Relaxed surfaces of ScIrAs (P-62m)

Miller indices refer to the conventional cell with roughly a = 6.6 Å, c = 4.0 Å. A slab's termination, or an adsorbate's site, needn't be the most stable one. Unless it was free, the lattice is the bulk crystal's, which may come from another functional.

A (11-21) slab with C added as an adsorbate (9 As, 1 C, 9 Ir and 9 Sc atoms), relaxed in RPBE with the first 14 atoms held:
28
Lattice="7.7495 0 0 -0.6722 7.7203 0 0 0 21.3217" pbc="T T F"
As 4.942 5.391 5.982
Sc 1.99 2.171 6.73
Ir 6.544 7.139 6.691
Ir 4.804 3.094 7.057
Ir 2.666 5.054 7.057
As 7.009 1.958 7.199
As 1.343 7.153 7.199
Sc 4.678 0.177 7.306
Sc -0.23 4.676 7.306
As 3.203 3.494 8.779
Ir 4.962 5.413 8.762
Sc 6.958 7.59 9.175
Ir 2.827 0.999 9.428
Ir 0.75 2.903 9.428
Sc 5.63 2.561 9.767
Sc 2.056 5.835 9.818
As 7.119 4.942 9.991
As 4.292 7.511 9.965
Ir 2.905 3.228 11.225
As 1.713 0.945 11.661
Ir 7.017 1.141 11.687
Sc 4.892 5.271 11.712
Ir -0.206 6.399 11.979
Sc 0.208 3.592 12.242
Sc 4.308 0.253 12.495
As 5.185 2.763 12.637
As 2.244 5.392 12.637
C 5.821 7.128 12.566

A (11-21) slab with C added as an adsorbate (9 As, 1 C, 9 Ir and 9 Sc atoms), relaxed in RPBE with the first 14 atoms held:
28
Lattice="7.7495 0 0 -0.6722 7.7203 0 0 0 21.3217" pbc="T T F"
As 4.942 5.391 5.982
Sc 1.99 2.171 6.73
Ir 6.544 7.139 6.691
Ir 4.804 3.094 7.057
Ir 2.666 5.054 7.057
As 7.009 1.958 7.199
As 1.343 7.153 7.199
Sc 4.678 0.177 7.306
Sc -0.23 4.676 7.306
As 3.203 3.494 8.779
Ir 4.962 5.413 8.762
Sc 6.958 7.59 9.175
Ir 2.827 0.999 9.428
Ir 0.75 2.903 9.428
Sc 5.628 2.604 9.755
Sc 2.106 5.832 9.755
As 7.121 4.937 10.016
As 4.301 7.522 10.017
Ir 3.008 3.281 11.191
As 1.129 1.232 11.435
Sc 4.915 5.362 11.821
Ir 6.413 0.606 11.977
Ir 0.047 6.441 11.978
Sc 3.519 0.387 12.259
Sc 0.08 3.54 12.259
As 5.119 2.698 12.661
As 2.243 5.333 12.661
C 6.256 6.825 13.034

A (11-21) slab (9 As, 9 Ir and 9 Sc atoms), relaxed in RPBE with the first 14 atoms held:
27
Lattice="7.7495 0 0 -0.6722 7.7203 0 0 0 21.3217" pbc="T T F"
As 4.942 5.391 5.982
Sc 1.99 2.171 6.73
Ir 6.544 7.139 6.691
Ir 4.804 3.094 7.057
Ir 2.666 5.054 7.057
As 7.009 1.958 7.199
As 1.343 7.153 7.199
Sc 4.678 0.177 7.306
Sc -0.23 4.676 7.306
As 3.203 3.494 8.779
Ir 4.962 5.413 8.762
Sc 6.958 7.59 9.175
Ir 2.827 0.999 9.428
Ir 0.75 2.903 9.428
Sc 5.615 2.573 9.774
Sc 2.076 5.817 9.776
As 7.12 4.936 9.965
As 4.3 7.521 9.966
Ir 2.95 3.215 11.223
Ir 6.507 0.763 11.696
As 1.177 1.278 11.658
Sc 5.056 5.514 11.711
Ir 0.196 6.545 11.699
Sc 3.683 0.423 12.239
Sc 0.105 3.7 12.234
As 5.163 2.791 12.605
As 2.334 5.382 12.604
